Relaxed structures from a DFT study of Zn substituting for Al at the (112)[1-10] symmetric tilt grain boundary in θ-CuAl2

They can include metastable forms and reference structures, such as a clean host or a free molecule. Learned potentials proposed many of the starting structures, and made any amorphous part.

A periodic cell (Al91Cu46Zn), relaxed in r2SCAN with the first 26 atoms held:
138
Lattice="8.4873 4.8752 0 0 9.7504 0 0 0 24.1337" pbc="T T T"
Cu 2.206 10.492 0.028
Al 5.259 6.214 0.235
Cu 5.397 8.657 0.212
Al 5.373 11.349 0.301
Al 1.018 3.475 0.866
Al 1.043 8.431 1.056
Cu 7.33 7.245 1.544
Cu 3.241 7.186 1.645
Cu 7.439 12.091 1.563
Cu 3.236 2.311 1.651
Al 3.938 4.649 1.85
Al 6.684 4.675 1.794
Al 3.839 9.618 1.832
Al 6.823 9.653 1.849
Cu 1.075 7.252 22.241
Cu 5.279 7.357 22.188
Al 4.603 9.841 22.171
Cu 5.276 12.266 22.185
Cu 1.073 2.346 22.286
Al 7.438 8.477 22.813
Al 7.352 13.242 23.09
Al 3.236 3.047 23.456
Al 3.141 7.976 23.458
Al 8.261 5.855 23.911
Al 8.46 10.733 23.936
Cu 2.489 5.522 24.067
Al 1.087 1.109 2.41
Al 1.131 5.883 2.396
Al 5.323 7.298 3.088
Al 5.345 12.13 3.076
Cu 7.452 6.044 3.743
Al 2.424 3.539 3.831
Cu 3.232 6.008 3.818
Al 2.441 8.411 3.83
Al 8.252 8.431 3.786
Cu 3.223 10.899 3.837
Cu 7.49 10.933 3.797
Al 8.256 13.332 3.771
Al 5.351 4.736 4.463
Al 5.351 9.616 4.469
Al 1.096 1.234 5.221
Al 1.116 6.105 5.226
Cu 7.476 4.852 5.846
Al 3.997 2.388 5.909
Cu 3.229 4.819 5.913
Al 3.995 7.26 5.904
Al 6.713 7.287 5.864
Cu 3.23 9.703 5.909
Cu 7.472 9.726 5.867
Al 6.706 12.17 5.87
Al 1.105 3.577 6.538
Al 1.105 8.451 6.53
Al 5.358 4.921 7.291
Al 5.354 9.798 7.309
Al 8.274 6.143 7.93
Cu 7.487 8.532 7.946
Al 8.286 11.031 7.928
Cu 7.483 13.41 7.948
Cu 3.23 3.637 8.011
Al 2.458 6.083 8.002
Cu 3.228 8.498 7.99
Al 2.452 10.968 7.995
Al 5.356 7.257 8.617
Al 5.357 12.144 8.63
Al 1.094 3.737 9.347
Al 1.102 8.703 9.326
Al 6.764 9.899 9.843
Al 6.724 4.988 9.854
Al 3.95 9.728 10.016
Cu 3.21 2.387 10.129
Al 3.889 4.813 10.114
Cu 3.204 7.29 10.123
Cu 7.424 7.386 10.156
Cu 7.422 12.297 10.209
Al 1.054 6.179 10.818
Al 1.148 1.41 11.051
Al 5.354 6.701 11.38
Al 5.261 11.621 11.395
Al 0.177 8.805 11.857
Al 8.483 8.779 11.87
Cu 5.97 9.155 11.998
Cu 6.22 4.197 12.101
Cu 3.12 6.004 12.293
Al 3.222 8.439 12.299
Al 3.161 3.325 12.389
Al 7.456 11.155 12.968
Al 7.435 6.221 13.126
Cu 1.054 2.549 13.62
Cu 1.143 7.401 13.598
Cu 5.242 7.464 13.697
Cu 5.259 12.322 13.733
Al 1.631 4.987 13.874
Al 1.788 9.962 13.859
Al 4.531 9.994 13.931
Zn 4.579 5.026 13.963
Al 7.347 8.741 14.465
Al 7.383 13.538 14.475
Al 3.142 2.502 15.148
Al 3.163 7.33 15.132
Al 0.216 1.305 15.833
Al 0.246 6.199 15.846
Cu 1.028 8.588 15.804
Cu 0.999 3.704 15.853
Cu 5.265 3.716 15.918
Al 6.015 6.21 15.873
Cu 5.249 8.622 15.885
Al 6.066 11.09 15.898
Al 3.135 5.014 16.539
Al 3.131 9.89 16.527
Al 7.37 8.531 17.286
Al 7.389 13.403 17.285
Al 1.78 2.464 17.931
Cu 1.013 4.905 17.933
Al 1.777 7.344 17.923
Cu 1.011 9.781 17.908
Cu 5.258 4.935 17.975
Al 4.489 7.373 17.964
Cu 5.256 9.816 17.977
Al 4.484 12.248 17.975
Al 7.382 6.185 18.586
Al 7.385 11.057 18.596
Al 3.136 4.848 19.37
Al 3.128 9.724 19.354
Cu 1.005 1.228 20.011
Al 0.203 3.607 19.992
Cu 1.006 6.109 20.012
Al 0.219 8.494 19.994
Al 6.04 3.678 20.054
Cu 5.261 6.147 20.053
Al 6.028 8.562 20.065
Cu 5.26 11.008 20.07
Al 3.127 2.497 20.689
Al 3.131 7.388 20.683
Al 7.386 5.941 21.377
Al 7.396 10.927 21.401
Al 1.727 4.746 21.91
Al 1.757 9.655 21.922
Al 4.545 4.927 22.079

A periodic cell (Al91Cu46Zn), relaxed in r2SCAN with the first 26 atoms held:
138
Lattice="8.4873 4.8752 0 0 9.7504 0 0 0 24.1337" pbc="T T T"
Cu 2.206 10.492 0.028
Al 5.259 6.214 0.235
Cu 5.397 8.657 0.212
Al 5.373 11.349 0.301
Al 1.018 3.475 0.866
Al 1.043 8.431 1.056
Cu 7.33 7.245 1.544
Cu 3.241 7.186 1.645
Cu 7.439 12.091 1.563
Cu 3.236 2.311 1.651
Al 3.938 4.649 1.85
Al 6.684 4.675 1.794
Al 3.839 9.618 1.832
Al 6.823 9.653 1.849
Cu 1.075 7.252 22.241
Cu 5.279 7.357 22.188
Al 4.603 9.841 22.171
Cu 5.276 12.266 22.185
Cu 1.073 2.346 22.286
Al 7.438 8.477 22.813
Al 7.352 13.242 23.09
Al 3.236 3.047 23.456
Al 3.141 7.976 23.458
Al 8.261 5.855 23.911
Al 8.46 10.733 23.936
Cu 2.489 5.522 24.067
Al 1.086 1.11 2.41
Al 1.129 5.884 2.397
Al 5.322 7.296 3.089
Al 5.344 12.129 3.077
Cu 7.45 6.042 3.743
Al 2.421 3.538 3.83
Cu 3.23 6.006 3.819
Al 2.44 8.409 3.829
Al 8.249 8.429 3.789
Cu 3.22 10.898 3.836
Cu 7.487 10.93 3.799
Al 8.255 13.329 3.771
Al 5.349 4.735 4.463
Al 5.349 9.614 4.469
Al 1.093 1.231 5.222
Al 1.113 6.1 5.227
Cu 7.473 4.848 5.847
Al 3.993 2.386 5.908
Cu 3.225 4.815 5.913
Al 3.992 7.256 5.902
Al 6.71 7.283 5.867
Cu 3.227 9.7 5.907
Cu 7.468 9.721 5.871
Al 6.702 12.166 5.873
Al 1.101 3.575 6.54
Al 1.099 8.444 6.524
Al 5.356 4.917 7.289
Al 5.35 9.791 7.309
Al 8.26 6.135 7.936
Al 8.28 11.024 7.935
Cu 3.23 3.64 8.012
Al 2.458 6.076 8.009
Cu 3.221 8.488 7.984
Cu 7.482 8.526 7.953
Al 2.44 10.966 7.983
Cu 7.474 13.401 7.951
Al 5.353 7.25 8.616
Al 5.35 12.139 8.638
Al 1.088 3.712 9.346
Al 1.099 8.703 9.31
Al 6.702 4.973 9.855
Al 6.756 9.895 9.854
Al 3.956 9.725 9.989
Cu 3.196 2.367 10.105
Cu 3.207 7.289 10.123
Al 3.836 4.785 10.173
Cu 7.414 7.374 10.171
Cu 7.411 12.289 10.23
Al 1.058 6.158 10.78
Al 1.16 1.415 11.079
Al 5.344 6.667 11.387
Al 5.204 11.621 11.413
Al 0.243 8.791 11.839
Al 0.008 3.897 11.87
Cu 5.973 9.136 12.005
Cu 6.302 4.126 12.105
Cu 3.101 6.072 12.325
Al 3.234 8.482 12.284
Zn 3.125 3.3 12.384
Al 7.466 11.17 12.893
Al 7.428 6.198 13.12
Cu 1.016 2.53 13.635
Cu 1.156 7.382 13.604
Cu 5.237 7.445 13.705
Cu 5.295 12.308 13.747
Al 1.669 4.949 13.868
Al 4.636 4.988 13.876
Al 1.801 9.964 13.873
Al 4.545 9.994 13.94
Al 7.349 8.753 14.453
Al 7.412 13.515 14.474
Al 3.143 2.517 15.104
Al 3.164 7.328 15.137
Al 0.224 1.302 15.836
Al 0.259 6.191 15.832
Cu 1.039 8.584 15.807
Cu 1 3.702 15.854
Cu 5.266 3.737 15.904
Al 6.03 6.217 15.886
Cu 5.255 8.621 15.885
Al 6.079 11.095 15.908
Al 3.136 5.011 16.53
Al 3.138 9.906 16.522
Al 7.372 8.533 17.284
Al 7.394 13.404 17.286
Al 1.785 2.466 17.931
Cu 1.016 4.907 17.931
Al 1.778 7.344 17.924
Cu 1.017 9.783 17.907
Cu 5.259 4.934 17.974
Al 4.488 7.376 17.966
Cu 5.257 9.82 17.976
Al 4.488 12.251 17.97
Al 7.386 6.186 18.586
Al 7.387 11.057 18.595
Al 3.137 4.849 19.367
Al 3.131 9.725 19.355
Cu 1.006 1.229 20.01
Al 0.205 3.609 19.991
Cu 1.006 6.109 20.011
Al 0.221 8.496 19.994
Al 6.042 3.679 20.053
Cu 5.262 6.147 20.052
Al 6.029 8.563 20.065
Cu 5.261 11.009 20.071
Al 3.127 2.498 20.689
Al 3.132 7.389 20.683
Al 7.386 5.941 21.376
Al 7.397 10.927 21.4
Al 1.728 4.747 21.909
Al 1.756 9.655 21.922
Al 4.547 4.927 22.079

A periodic cell (Al91Cu46Zn), relaxed in r2SCAN with the first 26 atoms held:
138
Lattice="8.4873 4.8752 0 0 9.7504 0 0 0 24.1337" pbc="T T T"
Cu 2.206 10.492 0.028
Al 5.259 6.214 0.235
Cu 5.397 8.657 0.212
Al 5.373 11.349 0.301
Al 1.018 3.475 0.866
Al 1.043 8.431 1.056
Cu 7.33 7.245 1.544
Cu 3.241 7.186 1.645
Cu 7.439 12.091 1.563
Cu 3.236 2.311 1.651
Al 3.938 4.649 1.85
Al 6.684 4.675 1.794
Al 3.839 9.618 1.832
Al 6.823 9.653 1.849
Cu 1.075 7.252 22.241
Cu 5.279 7.357 22.188
Al 4.603 9.841 22.171
Cu 5.276 12.266 22.185
Cu 1.073 2.346 22.286
Al 7.438 8.477 22.813
Al 7.352 13.242 23.09
Al 3.236 3.047 23.456
Al 3.141 7.976 23.458
Al 8.261 5.855 23.911
Al 8.46 10.733 23.936
Cu 2.489 5.522 24.067
Al 1.086 1.111 2.41
Al 1.129 5.883 2.398
Al 5.322 7.297 3.089
Al 5.345 12.13 3.076
Cu 7.451 6.043 3.744
Al 2.422 3.539 3.83
Cu 3.231 6.008 3.819
Al 2.44 8.41 3.83
Al 8.251 8.431 3.787
Cu 3.221 10.898 3.836
Cu 7.487 10.932 3.799
Al 8.254 13.331 3.772
Al 5.35 4.735 4.464
Al 5.35 9.615 4.47
Al 1.095 1.234 5.223
Al 1.114 6.105 5.227
Cu 7.474 4.852 5.849
Al 3.995 2.388 5.908
Cu 3.227 4.819 5.914
Al 3.993 7.259 5.905
Al 6.712 7.287 5.866
Cu 3.228 9.702 5.908
Cu 7.471 9.725 5.87
Al 6.705 12.17 5.873
Al 1.102 3.576 6.538
Al 1.103 8.449 6.531
Al 5.357 4.92 7.294
Al 5.35 9.795 7.31
Al 8.268 6.143 7.936
Al 8.282 11.03 7.932
Cu 3.226 3.635 8.009
Al 2.456 6.083 8.005
Cu 3.225 8.497 7.991
Cu 7.481 8.53 7.951
Al 2.449 10.965 7.991
Cu 7.48 13.41 7.953
Al 5.353 7.254 8.622
Al 5.359 12.143 8.628
Al 1.09 3.726 9.342
Al 1.101 8.71 9.325
Al 6.758 9.896 9.85
Al 6.725 4.986 9.864
Al 3.948 9.717 10.021
Cu 3.212 2.379 10.12
Al 3.88 4.811 10.111
Cu 3.208 7.29 10.129
Cu 7.416 7.388 10.168
Cu 7.42 12.301 10.227
Al 1.054 6.176 10.783
Al 1.142 1.42 11.055
Al 5.344 6.687 11.392
Al 5.249 11.61 11.393
Al 0.013 3.914 11.867
Al 0.239 8.802 11.867
Cu 5.986 9.14 12.012
Cu 6.297 4.146 12.114
Cu 3.105 5.997 12.298
Al 3.172 8.443 12.313
Al 3.114 3.301 12.368
Al 7.456 11.169 12.931
Al 7.439 6.213 13.122
Cu 1.038 2.561 13.615
Cu 1.141 7.372 13.615
Cu 5.232 7.456 13.711
Cu 5.242 12.327 13.723
Zn 1.827 9.969 13.841
Al 1.663 4.979 13.912
Al 4.649 5.02 13.911
Al 4.515 9.99 13.924
Al 7.346 8.754 14.458
Al 7.398 13.52 14.481
Al 3.129 2.498 15.135
Al 3.158 7.328 15.157
Al 0.28 1.276 15.785
Al 0.228 6.192 15.849
Cu 1.03 8.564 15.813
Cu 0.991 3.696 15.859
Cu 5.263 3.735 15.907
Al 6.07 6.226 15.897
Cu 5.25 8.623 15.885
Al 6.049 11.092 15.894
Al 3.135 5.009 16.536
Al 3.13 9.885 16.526
Al 7.367 8.531 17.287
Al 7.393 13.402 17.286
Al 1.778 2.459 17.924
Cu 1.014 4.903 17.932
Al 1.775 7.341 17.926
Cu 1.011 9.78 17.904
Cu 5.26 4.935 17.973
Al 4.489 7.375 17.967
Cu 5.255 9.818 17.98
Al 4.484 12.249 17.97
Al 7.386 6.184 18.584
Al 7.384 11.056 18.597
Al 3.137 4.847 19.37
Al 3.128 9.724 19.353
Cu 1.006 1.227 20.008
Al 0.206 3.606 19.991
Cu 1.004 6.107 20.012
Al 0.22 8.494 19.994
Al 6.041 3.678 20.052
Cu 5.261 6.146 20.053
Al 6.031 8.561 20.065
Cu 5.259 11.008 20.072
Al 3.126 2.498 20.689
Al 3.131 7.386 20.683
Al 7.386 5.942 21.376
Al 7.396 10.927 21.402
Al 1.726 4.746 21.91
Al 1.756 9.655 21.921
Al 4.545 4.926 22.079

A periodic cell (Al91Cu46Zn), relaxed in r2SCAN with the first 26 atoms held:
138
Lattice="8.4873 4.8752 0 0 9.7504 0 0 0 24.1337" pbc="T T T"
Cu 2.206 10.492 0.028
Al 5.259 6.214 0.235
Cu 5.397 8.657 0.212
Al 5.373 11.349 0.301
Al 1.018 3.475 0.866
Al 1.043 8.431 1.056
Cu 7.33 7.245 1.544
Cu 3.241 7.186 1.645
Cu 7.439 12.091 1.563
Cu 3.236 2.311 1.651
Al 3.938 4.649 1.85
Al 6.684 4.675 1.794
Al 3.839 9.618 1.832
Al 6.823 9.653 1.849
Cu 1.075 7.252 22.241
Cu 5.279 7.357 22.188
Al 4.603 9.841 22.171
Cu 5.276 12.266 22.185
Cu 1.073 2.346 22.286
Al 7.438 8.477 22.813
Al 7.352 13.242 23.09
Al 3.236 3.047 23.456
Al 3.141 7.976 23.458
Al 8.261 5.855 23.911
Al 8.46 10.733 23.936
Cu 2.489 5.522 24.067
Al 1.085 1.111 2.408
Al 1.128 5.882 2.396
Al 5.322 7.293 3.088
Al 5.344 12.126 3.076
Cu 7.449 6.039 3.744
Al 2.419 3.533 3.825
Cu 3.228 6.003 3.815
Al 2.438 8.404 3.827
Al 8.248 8.425 3.788
Cu 3.218 10.893 3.834
Cu 7.487 10.926 3.8
Al 8.252 13.325 3.772
Al 5.347 4.731 4.461
Al 5.349 9.61 4.468
Al 1.091 1.222 5.22
Al 1.112 6.091 5.227
Cu 7.468 4.842 5.845
Al 3.99 2.376 5.903
Cu 3.223 4.805 5.906
Al 3.993 7.247 5.898
Al 6.711 7.275 5.87
Cu 3.226 9.689 5.903
Cu 7.465 9.712 5.872
Al 6.699 12.161 5.869
Al 1.093 3.561 6.529
Al 1.096 8.44 6.518
Al 5.35 4.907 7.291
Al 5.348 9.776 7.309
Al 8.26 6.124 7.943
Al 8.267 11.016 7.924
Cu 7.469 13.399 7.947
Cu 3.222 3.611 7.998
Al 2.456 6.069 7.986
Cu 3.226 8.478 7.981
Cu 7.473 8.505 7.958
Al 2.443 10.942 7.984
Al 5.355 7.234 8.635
Al 5.354 12.121 8.626
Al 1.09 3.662 9.318
Al 1.097 8.653 9.291
Al 6.723 4.97 9.872
Al 6.762 9.872 9.855
Al 3.927 9.689 10.024
Cu 3.217 2.349 10.116
Al 3.869 4.783 10.083
Cu 3.215 7.278 10.12
Cu 7.412 7.374 10.224
Cu 7.387 12.287 10.22
Zn 1.022 6.095 10.564
Al 1.144 1.375 11.03
Al 5.311 6.633 11.409
Al 5.248 11.562 11.401
Al 0.294 8.718 11.82
Al 0.121 3.955 11.85
Cu 6.078 9.086 12.034
Cu 6.341 4.103 12.116
Cu 3.011 5.919 12.213
Al 3.24 8.368 12.331
Al 3.112 3.268 12.366
Al 7.504 11.192 12.887
Al 7.466 6.219 13.044
Cu 1.056 2.542 13.636
Cu 1.172 7.385 13.655
Cu 5.278 7.452 13.729
Cu 5.256 12.324 13.72
Al 4.648 5.029 13.859
Al 1.815 9.957 13.854
Al 4.565 9.979 13.903
Al 1.712 4.983 13.968
Al 7.378 8.76 14.444
Al 7.413 13.544 14.47
Al 3.15 2.511 15.141
Al 3.186 7.35 15.176
Al 0.235 1.303 15.829
Cu 1.041 8.601 15.817
Cu 0.994 3.696 15.872
Cu 5.269 3.749 15.891
Al 0.234 6.21 15.86
Al 6.048 6.226 15.889
Cu 5.271 8.64 15.889
Al 6.062 11.106 15.891
Al 3.142 5.019 16.535
Al 3.144 9.908 16.529
Al 7.374 8.537 17.292
Al 7.391 13.413 17.284
Al 1.788 2.468 17.938
Cu 1.021 4.916 17.935
Al 1.783 7.354 17.934
Cu 1.017 9.788 17.915
Cu 5.26 4.941 17.97
Al 4.499 7.386 17.965
Cu 5.263 9.83 17.979
Al 4.492 12.259 17.965
Al 7.386 6.191 18.589
Al 7.39 11.067 18.596
Al 3.14 4.851 19.372
Al 3.134 9.732 19.357
Cu 1.006 1.234 20.013
Al 0.206 3.613 19.993
Cu 1.008 6.114 20.015
Al 0.22 8.499 19.998
Al 6.042 3.683 20.052
Cu 5.262 6.151 20.052
Al 6.032 8.567 20.067
Cu 5.263 11.014 20.072
Al 3.128 2.501 20.691
Al 3.133 7.392 20.684
Al 7.385 5.94 21.377
Al 7.398 10.927 21.401
Al 1.727 4.747 21.912
Al 1.757 9.656 21.923
Al 4.546 4.927 22.078

A slab (Al91Cu46Zn), relaxed in r2SCAN with the first 26 atoms held:
138
Lattice="8.4873 4.8752 0 0 9.7504 0 0 0 36.73" pbc="T T F"
Al 4.653 9.861 16.33
Cu 5.326 12.283 16.344
Cu 1.134 2.365 16.442
Cu 1.128 7.278 16.404
Cu 5.34 7.372 16.353
Al 7.498 8.501 16.944
Al 7.402 13.268 17.236
Al 3.289 3.054 17.622
Al 3.202 7.982 17.62
Al 0.022 5.878 18.091
Al 8.321 5.877 18.073
Cu 2.542 5.522 18.235
Cu 2.274 10.495 18.33
Al 5.314 6.227 18.544
Cu 5.461 8.673 18.502
Al 5.428 11.358 18.605
Al 1.071 3.484 19.176
Al 1.094 8.432 19.334
Cu 7.394 7.242 19.864
Cu 7.496 12.094 19.878
Cu 3.29 2.313 19.969
Cu 3.291 7.186 19.957
Al 6.75 4.679 20.083
Al 3.899 9.619 20.14
Al 6.899 9.654 20.135
Al 3.986 4.658 20.159
Al 3.202 8.346 6.541
Zn 3.195 3.556 7.064
Cu 3.196 6.091 7.185
Al 7.541 6.232 7.535
Al 7.33 11.105 7.529
Al 1.133 4.951 7.628
Al 5.246 4.956 7.666
Cu 1.13 7.44 7.791
Cu 5.265 7.447 7.807
Cu 1.103 2.538 7.942
Al 1.749 9.961 7.957
Al 4.638 9.964 7.979
Cu 5.289 12.292 7.955
Al 7.392 8.654 8.606
Al 7.484 13.524 8.597
Al 3.2 2.41 9.423
Al 3.2 7.407 9.354
Cu 1.093 3.792 10.013
Cu 5.308 3.798 10.034
Al 0.348 6.218 10.01
Al 6.046 6.233 10.036
Cu 1.066 8.622 10.007
Cu 5.324 8.632 10.04
Al 0.303 1.351 10.07
Al 6.093 11.113 10.088
Al 3.199 5.05 10.679
Al 3.192 9.858 10.705
Al 7.439 8.583 11.439
Al 7.437 13.457 11.436
Al 1.838 2.512 12.095
Cu 1.075 4.949 12.106
Cu 5.314 4.965 12.135
Al 1.841 7.391 12.085
Al 4.538 7.407 12.112
Cu 1.065 9.822 12.106
Cu 5.319 9.842 12.148
Al 4.556 12.284 12.12
Al 7.441 6.23 12.748
Al 7.437 11.104 12.754
Al 3.195 4.887 13.526
Al 3.19 9.727 13.518
Cu 1.067 1.268 14.183
Al 0.257 3.644 14.152
Al 6.098 3.705 14.212
Cu 1.058 6.146 14.175
Cu 5.324 6.173 14.213
Al 0.271 8.529 14.162
Al 6.086 8.589 14.225
Cu 5.313 11.038 14.232
Al 3.188 2.526 14.85
Al 3.192 7.407 14.864
Al 7.442 5.953 15.543
Al 7.45 10.952 15.56
Al 1.781 4.775 16.071
Al 1.818 9.68 16.085
Al 4.599 4.948 16.244
Al 1.144 1.102 20.707
Al 1.186 5.896 20.694
Al 5.377 7.289 21.395
Al 5.403 12.125 21.386
Cu 7.51 6.038 22.042
Al 2.466 3.541 22.136
Cu 3.276 6.015 22.137
Al 2.488 8.416 22.136
Al 8.302 8.424 22.087
Cu 7.551 10.93 22.091
Al 8.313 13.327 22.069
Cu 3.271 10.902 22.159
Al 5.394 4.734 22.74
Al 5.398 9.606 22.74
Al 1.136 1.229 23.54
Al 1.154 6.109 23.552
Cu 7.524 4.835 24.132
Cu 7.527 9.706 24.15
Cu 3.244 4.811 24.217
Al 6.741 7.262 24.15
Cu 3.245 9.689 24.222
Al 6.743 12.141 24.151
Al 4.003 2.394 24.256
Al 4.002 7.266 24.252
Al 1.146 3.57 24.908
Al 1.147 8.45 24.907
Al 5.36 4.919 25.488
Al 5.361 9.792 25.486
Al 8.349 6.105 26.235
Cu 7.502 8.46 26.219
Al 8.346 10.98 26.245
Cu 7.504 13.34 26.21
Cu 3.229 3.637 26.36
Al 2.528 6.093 26.351
Cu 3.234 8.513 26.361
Al 2.532 10.967 26.356
Al 5.309 7.291 26.992
Al 5.31 12.172 26.99
Al 1.041 3.643 27.783
Al 6.48 5.002 27.849
Al 1.041 8.517 27.777
Al 6.467 9.876 27.85
Cu 7.357 7.356 28.541
Cu 7.357 12.227 28.537
Cu 3.26 2.388 28.595
Al 3.437 4.828 28.608
Cu 3.259 7.263 28.592
Al 3.43 9.701 28.619
Al 1.005 1.217 28.952
Al 1.009 6.094 28.956
Cu 5.365 3.725 29.608
Cu 5.363 8.601 29.613
Al 5.342 6.229 29.933
Al 5.338 11.105 29.939
Al 7.642 4.581 30.191
Al 7.635 9.475 30.193

A slab (Al91Cu46Zn), relaxed in r2SCAN with the first 26 atoms held:
138
Lattice="8.4873 4.8752 0 0 9.7504 0 0 0 36.73" pbc="T T F"
Al 4.653 9.861 16.33
Cu 5.326 12.283 16.344
Cu 1.134 2.365 16.442
Cu 1.128 7.278 16.404
Cu 5.34 7.372 16.353
Al 7.498 8.501 16.944
Al 7.402 13.268 17.236
Al 3.289 3.054 17.622
Al 3.202 7.982 17.62
Al 0.022 5.878 18.091
Al 8.321 5.877 18.073
Cu 2.542 5.522 18.235
Cu 2.274 10.495 18.33
Al 5.314 6.227 18.544
Cu 5.461 8.673 18.502
Al 5.428 11.358 18.605
Al 1.071 3.484 19.176
Al 1.094 8.432 19.334
Cu 7.394 7.242 19.864
Cu 7.496 12.094 19.878
Cu 3.29 2.313 19.969
Cu 3.291 7.186 19.957
Al 6.75 4.679 20.083
Al 3.899 9.619 20.14
Al 6.899 9.654 20.135
Al 3.986 4.658 20.159
Al 3.205 8.318 6.542
Al 3.2 3.481 6.975
Cu 3.199 6.044 7.175
Al 7.555 6.232 7.544
Al 7.324 11.104 7.537
Al 1.129 4.964 7.659
Al 5.258 4.97 7.693
Cu 1.133 7.437 7.791
Cu 5.27 7.444 7.805
Cu 1.137 2.54 7.92
Cu 5.264 12.295 7.93
Al 1.751 9.946 7.957
Al 4.643 9.95 7.976
Al 7.391 8.65 8.603
Al 7.492 13.52 8.594
Al 3.203 7.393 9.348
Al 3.204 2.401 9.47
Cu 1.093 3.79 10.005
Cu 5.313 3.796 10.025
Al 0.334 6.222 10.022
Al 6.064 6.238 10.046
Cu 1.068 8.616 10.01
Cu 5.325 8.627 10.04
Al 0.315 1.348 10.063
Al 6.085 11.11 10.08
Al 3.201 5.057 10.681
Al 3.194 9.833 10.71
Al 7.441 8.58 11.435
Al 7.439 13.453 11.435
Al 1.838 2.514 12.096
Cu 1.075 4.947 12.102
Cu 5.318 4.962 12.131
Al 1.842 7.389 12.088
Al 4.542 7.405 12.113
Cu 1.065 9.822 12.106
Cu 5.322 9.841 12.146
Al 4.558 12.285 12.12
Al 7.44 6.228 12.746
Al 7.441 11.1 12.753
Al 3.196 4.883 13.523
Al 3.192 9.728 13.518
Cu 1.066 1.269 14.182
Al 0.256 3.646 14.15
Al 6.098 3.706 14.211
Cu 1.059 6.145 14.175
Cu 5.324 6.172 14.213
Al 0.271 8.527 14.165
Al 6.087 8.587 14.227
Cu 5.315 11.038 14.229
Al 3.188 2.526 14.851
Al 3.193 7.406 14.862
Al 7.441 5.954 15.542
Al 7.452 10.952 15.559
Al 1.781 4.774 16.07
Al 1.818 9.681 16.084
Al 4.601 4.947 16.243
Al 1.14 1.105 20.707
Al 1.181 5.894 20.696
Al 5.376 7.289 21.397
Al 5.402 12.126 21.386
Cu 7.506 6.042 22.045
Al 2.459 3.542 22.135
Cu 3.272 6.018 22.138
Al 2.482 8.416 22.132
Al 8.297 8.427 22.096
Cu 7.548 10.928 22.099
Al 8.306 13.328 22.073
Cu 3.265 10.904 22.151
Al 5.392 4.734 22.738
Al 5.399 9.609 22.733
Al 1.13 1.239 23.543
Al 1.148 6.109 23.56
Cu 7.519 4.844 24.136
Al 4.007 2.397 24.246
Cu 3.236 4.815 24.214
Al 4.011 7.273 24.247
Al 6.751 7.271 24.171
Cu 3.232 9.693 24.211
Cu 7.529 9.708 24.176
Al 6.739 12.145 24.154
Al 1.131 3.57 24.923
Al 1.14 8.452 24.904
Al 5.347 9.797 25.441
Al 5.351 4.937 25.486
Cu 7.502 13.346 26.206
Cu 3.221 3.637 26.345
Al 2.509 6.103 26.332
Al 8.345 6.107 26.253
Cu 7.499 8.468 26.273
Al 2.533 10.97 26.349
Al 8.297 10.97 26.306
Cu 3.233 8.518 26.351
Al 5.318 7.305 27.003
Al 5.31 12.212 26.975
Zn 6.262 9.969 27.719
Al 1.073 3.631 27.791
Al 6.462 4.988 27.847
Al 1.043 8.551 27.756
Cu 7.383 7.292 28.541
Cu 3.273 2.394 28.597
Al 3.509 4.831 28.56
Cu 3.289 7.269 28.578
Al 3.423 9.699 28.631
Cu 7.387 12.242 28.559
Al 1.093 6.134 28.893
Al 1.046 1.222 28.979
Cu 5.391 3.725 29.636
Cu 5.374 8.576 29.555
Al 7.643 9.513 29.833
Al 5.355 11.095 29.877
Al 5.361 6.227 29.951
Al 7.663 4.614 30.176
